Relaxed structures: Fm-3m CoSi2(111) on I4/mmm Pt2Si(112)

11 cells of CoSi2(111) on 6 of Pt2Si(112), with [21-3] along [02-1]; the film is strained by +2.4% and −0.9% in the plane and −0.3% along its normal. The learned potential PET-MAD placed the film on the substrate, for up to three pairs of terminations. DFT then relaxed up to 6 Å on each side of the interface, with the rest of the substrate held and the rest of the film rigid, and the same atoms of each slab alone.

The interface (44 Co, 72 Pt and 124 Si atoms), relaxed in r2SCAN+rVV10:
240
Lattice="8.1529 5.569 0 -8.1529 11.138 0 0 0 35.84" pbc="T T F"
Si -1.662 2.789 6.708
Si 2.414 2.789 6.708
Si -5.739 8.358 6.708
Si -1.663 8.358 6.708
Si 2.414 8.358 6.708
Si -1.663 13.927 6.708
Pt 0.376 1.43 6.822
Pt 0.377 4.143 6.825
Pt 4.454 4.143 6.825
Pt -3.7 6.999 6.822
Pt 0.376 6.999 6.822
Pt 4.453 6.999 6.822
Pt -3.699 9.712 6.825
Pt 0.377 9.712 6.825
Pt 4.454 9.712 6.825
Pt -3.7 12.568 6.822
Pt 0.376 12.568 6.822
Pt 0.377 15.281 6.825
Si -3.714 5.573 8.713
Si 0.363 5.573 8.713
Si 4.439 5.572 8.713
Si -7.79 11.142 8.713
Si -3.714 11.142 8.713
Si 0.363 11.142 8.713
Pt -1.672 4.186 8.783
Pt 2.404 4.186 8.783
Pt -1.672 6.956 8.78
Pt 2.404 6.956 8.78
Pt 6.481 6.956 8.78
Pt -5.749 9.755 8.783
Pt -1.672 9.755 8.783
Pt 2.404 9.755 8.783
Pt -5.748 12.525 8.78
Pt -1.672 12.525 8.78
Pt 2.404 12.525 8.78
Pt -1.672 15.324 8.783
Pt 0.334 1.393 10.773
Si -1.706 2.785 10.766
Si 2.37 2.785 10.766
Pt 0.334 4.177 10.773
Pt 4.41 4.177 10.773
Pt -3.742 6.962 10.773
Pt 0.334 6.962 10.773
Pt 4.411 6.962 10.773
Si -5.783 8.354 10.766
Si -1.706 8.354 10.766
Si 2.37 8.354 10.766
Pt -3.743 9.746 10.773
Pt 0.334 9.746 10.773
Pt 4.41 9.746 10.773
Pt -3.742 12.531 10.773
Pt 0.334 12.531 10.773
Si -1.706 13.923 10.766
Pt 0.334 15.315 10.773
Pt -1.706 4.185 12.77
Pt 2.372 4.177 12.774
Si -3.764 5.59 12.78
Si 0.321 5.585 12.782
Si 4.394 5.563 12.763
Pt -1.725 6.962 12.785
Pt 2.331 6.96 12.768
Pt 6.416 6.954 12.754
Pt -5.812 9.742 12.771
Pt 2.358 9.748 12.783
Pt -1.715 9.751 12.787
Si -7.843 11.127 12.78
Si -3.767 11.146 12.804
Si 0.309 11.169 12.831
Pt -5.805 12.529 12.793
Pt -1.732 12.533 12.832
Pt 2.341 12.523 12.793
Pt -1.715 15.303 12.782
Pt 4.334 7.005 14.717
Pt 4.405 9.76 14.742
Pt 0.254 1.406 14.752
Si -1.732 2.785 14.77
Si 2.362 2.792 14.824
Pt 0.358 4.177 14.752
Pt 4.415 4.182 14.761
Pt -3.798 6.958 14.823
Pt 0.264 6.954 14.819
Si -5.869 8.306 14.798
Si -1.76 8.347 14.801
Si 2.307 8.335 14.809
Pt -3.814 9.738 14.751
Pt 0.327 9.742 14.778
Pt 0.277 15.298 14.777
Pt -3.816 12.519 14.862
Si -1.735 13.895 14.888
Pt 0.239 12.477 14.965
Pt -1.747 10.019 16.579
Pt -1.708 4.252 16.698
Si 4.385 5.686 16.702
Pt -5.858 9.892 16.698
Pt 2.409 9.868 16.695
Si 0.336 5.464 16.846
Pt 6.352 7.05 16.825
Si -7.851 11.233 16.79
Pt -1.781 15.463 16.839
Pt 2.407 4.19 16.851
Si -3.726 5.545 16.878
Pt 2.249 6.991 16.866
Pt -1.823 7.136 16.89
Si -3.812 11.181 16.947
Pt -5.908 12.617 16.855
Pt 2.319 12.732 16.913
Pt -1.933 12.779 17.048
Si 0.351 11.085 17.111
Si 1.294 3.029 18.692
Si -3.935 7.132 18.713
Si 0.527 13.094 18.693
Si -2.484 3.461 18.752
Si -0.278 6.692 18.843
Si -3.252 13.783 18.776
Si 7.146 5.545 18.86
Si 3.387 6.117 18.915
Si 1.9 9.562 18.922
Si -1.685 10.07 18.898
Si -5.356 10.639 18.887
Co -0.462 4.427 19.196
Co 1.029 0.822 19.296
Co 3.952 10.465 19.253
Co -3.366 11.541 19.331
Co -1.191 14.435 19.325
Co 3.211 3.913 19.439
Co 5.456 6.901 19.403
Co -5.66 8.439 19.351
Co 1.703 7.443 19.516
Co -2.004 7.932 19.474
Co 0.266 10.977 19.502
Si -0.685 2.246 20.119
Si 5.218 4.715 20.204
Si 1.464 5.229 20.212
Si -2.223 5.725 20.162
Si 3.737 8.303 20.176
Si -3.679 9.31 20.184
Si 2.268 11.835 20.201
Si -1.426 12.33 20.245
Si -5.156 12.864 20.175
Si 0.769 15.335 20.157
Si -0.007 8.792 20.254
Si -0.487 4.394 21.635
Si 1.012 0.851 21.655
Si 3.221 3.893 21.726
Si 5.457 6.93 21.704
Si -1.973 7.933 21.739
Si -5.667 8.447 21.675
Si 3.966 10.467 21.663
Si -3.424 11.5 21.696
Si -1.216 14.512 21.673
Si 1.735 7.435 21.768
Si 0.274 10.978 21.783
Co -0.692 2.224 22.399
Co 5.224 4.742 22.449
Co -2.203 5.729 22.425
Co 3.748 8.298 22.443
Co -3.692 9.319 22.439
Co -5.156 12.836 22.439
Co 0.763 15.388 22.418
Co 1.486 5.237 22.459
Co 0.015 8.789 22.496
Co 2.276 11.839 22.456
Co -1.448 12.351 22.487
Si 1.282 3.058 23.2
Si -2.414 3.565 23.197
Si 7.214 5.619 23.188
Si 3.497 6.109 23.195
Si -0.226 6.599 23.204
Si -3.901 7.127 23.202
Si 2.028 9.656 23.204
Si -1.705 10.166 23.21
Si -5.406 10.668 23.194
Si 0.553 13.211 23.201
Si -3.172 13.707 23.201
Si -0.71 2.244 24.746
Si 5.22 4.775 24.746
Si 1.514 5.282 24.746
Si -2.192 5.788 24.746
Si 3.737 8.319 24.746
Si 0.031 8.826 24.746
Si -3.674 9.332 24.746
Si 2.255 11.863 24.746
Si -1.451 12.37 24.746
Si -5.157 12.876 24.746
Si 0.773 15.407 24.746
Co 1.283 3.102 25.499
Co -2.423 3.608 25.499
Co 7.212 5.633 25.499
Co 3.506 6.139 25.499
Co -0.199 6.646 25.499
Co -3.905 7.152 25.499
Co 2.024 9.683 25.499
Co -1.682 10.19 25.499
Co -5.388 10.696 25.499
Co 0.542 13.227 25.499
Co -3.164 13.734 25.499
Si 1.053 0.92 26.261
Si 3.276 3.958 26.261
Si -0.429 4.464 26.261
Si 5.5 6.996 26.261
Si 1.794 7.502 26.261
Si -1.912 8.008 26.261
Si -5.617 8.514 26.261
Si 4.018 10.54 26.261
Si 0.312 11.046 26.261
Si -3.394 11.552 26.261
Si -1.171 14.59 26.261
Si 1.276 3.098 27.798
Si -2.43 3.604 27.798
Si 7.205 5.629 27.798
Si 3.499 6.135 27.798
Si -0.207 6.642 27.798
Si -3.913 7.148 27.798
Si 2.017 9.679 27.798
Si -1.689 10.186 27.798
Si -5.395 10.692 27.798
Si 0.535 13.223 27.798
Si -3.171 13.73 27.798
Co 1.04 0.913 28.554
Co 3.264 3.95 28.554
Co -0.442 4.457 28.554
Co 5.487 6.988 28.554
Co 1.782 7.494 28.554
Co -1.924 8.001 28.554
Co -5.63 8.507 28.554
Co 4.005 10.532 28.554
Co 0.299 11.038 28.554
Co -3.407 11.544 28.554
Co -1.183 14.582 28.554
Si -0.677 2.276 29.167
Si 5.252 4.807 29.167
Si 1.547 5.314 29.167
Si -2.159 5.82 29.167
Si 3.77 8.351 29.167
Si 0.064 8.858 29.167
Si -3.642 9.364 29.167
Si 2.288 11.895 29.167
Si -1.418 12.402 29.167
Si -5.124 12.908 29.167
Si 0.805 15.439 29.167

The strained slab of Fm-3m CoSi2(111) alone (44 Co and 88 Si atoms), relaxed in r2SCAN+rVV10:
132
Lattice="8.1529 5.569 0 -8.1529 11.138 0 0 0 24" pbc="T T F"
Si 1.244 3.001 6.826
Si -2.462 3.507 6.826
Si 7.173 5.532 6.826
Si 3.468 6.039 6.826
Si -0.238 6.545 6.826
Si -3.944 7.051 6.826
Si 1.985 9.583 6.826
Si -1.72 10.089 6.826
Si -5.426 10.595 6.826
Si 0.503 13.127 6.826
Si -3.203 13.633 6.826
Co 1.011 0.812 7.455
Co 3.234 3.85 7.455
Co -0.472 4.356 7.455
Co 5.458 6.888 7.455
Co 1.752 7.394 7.455
Co -1.954 7.9 7.455
Co -5.66 8.406 7.455
Co 3.975 10.431 7.455
Co 0.27 10.938 7.455
Co -3.436 11.444 7.455
Co -1.213 14.482 7.455
Si -0.707 2.175 8.186
Si 5.222 4.707 8.186
Si 1.516 5.213 8.186
Si -2.19 5.719 8.186
Si 3.74 8.25 8.186
Si 0.034 8.757 8.186
Si -3.672 9.263 8.186
Si 2.257 11.794 8.186
Si -1.448 12.301 8.186
Si -5.154 12.807 8.186
Si 0.775 15.338 8.186
Si 1.015 0.829 9.732
Si 3.238 3.867 9.732
Si -0.468 4.373 9.732
Si 5.462 6.904 9.732
Si 1.756 7.411 9.732
Si -1.95 7.917 9.732
Si -5.656 8.423 9.732
Si 3.979 10.448 9.732
Si 0.274 10.955 9.732
Si -3.432 11.461 9.732
Si -1.209 14.499 9.732
Co -0.704 2.193 10.486
Co 5.226 4.724 10.486
Co 1.52 5.23 10.486
Co -2.186 5.737 10.486
Co 3.743 8.268 10.486
Co 0.037 8.774 10.486
Co -3.668 9.281 10.486
Co 2.261 11.812 10.486
Co -1.445 12.318 10.486
Co -5.151 12.825 10.486
Co 0.778 15.356 10.486
Si 1.288 3.051 11.212
Si -2.418 3.557 11.212
Si 7.217 5.582 11.212
Si 3.511 6.088 11.212
Si -0.195 6.595 11.212
Si -3.9 7.101 11.212
Si 2.029 9.632 11.212
Si -1.677 10.139 11.212
Si -5.383 10.645 11.212
Si 0.546 13.176 11.212
Si -3.159 13.683 11.212
Si -0.712 2.231 12.769
Si 5.217 4.762 12.769
Si 1.511 5.268 12.769
Si -2.195 5.774 12.769
Si 3.735 8.306 12.769
Si 0.029 8.812 12.769
Si -3.677 9.318 12.769
Si 2.252 11.85 12.769
Si -1.454 12.356 12.769
Si -5.159 12.862 12.769
Si 0.77 15.394 12.769
Co 1.28 3.088 13.522
Co -2.425 3.595 13.522
Co 7.21 5.62 13.522
Co 3.504 6.126 13.522
Co -0.202 6.632 13.522
Co -3.908 7.138 13.522
Co 2.022 9.67 13.522
Co -1.684 10.176 13.522
Co -5.39 10.682 13.522
Co 0.539 13.214 13.522
Co -3.166 13.72 13.522
Si 1.05 0.907 14.284
Si 3.274 3.945 14.284
Si -0.432 4.451 14.284
Si 5.497 6.982 14.284
Si 1.792 7.488 14.284
Si -1.914 7.995 14.284
Si -5.62 8.501 14.284
Si 4.015 10.526 14.284
Si 0.309 11.032 14.284
Si -3.397 11.539 14.284
Si -1.173 14.576 14.284
Si 1.273 3.084 15.821
Si -2.433 3.591 15.821
Si 7.202 5.616 15.821
Si 3.497 6.122 15.821
Si -0.209 6.628 15.821
Si -3.915 7.134 15.821
Si 2.014 9.666 15.821
Si -1.691 10.172 15.821
Si -5.397 10.678 15.821
Si 0.532 13.21 15.821
Si -3.174 13.716 15.821
Co 1.038 0.899 16.578
Co 3.261 3.937 16.578
Co -0.444 4.443 16.578
Co 5.485 6.974 16.578
Co 1.779 7.481 16.578
Co -1.927 7.987 16.578
Co -5.633 8.493 16.578
Co 4.003 10.518 16.578
Co 0.297 11.025 16.578
Co -3.409 11.531 16.578
Co -1.186 14.569 16.578
Si -0.68 2.263 17.19
Si 5.25 4.794 17.19
Si 1.544 5.3 17.19
Si -2.162 5.806 17.19
Si 3.767 8.338 17.19
Si 0.062 8.844 17.19
Si -3.644 9.35 17.19
Si 2.285 11.882 17.19
Si -1.421 12.388 17.19
Si -5.127 12.894 17.19
Si 0.803 15.426 17.19
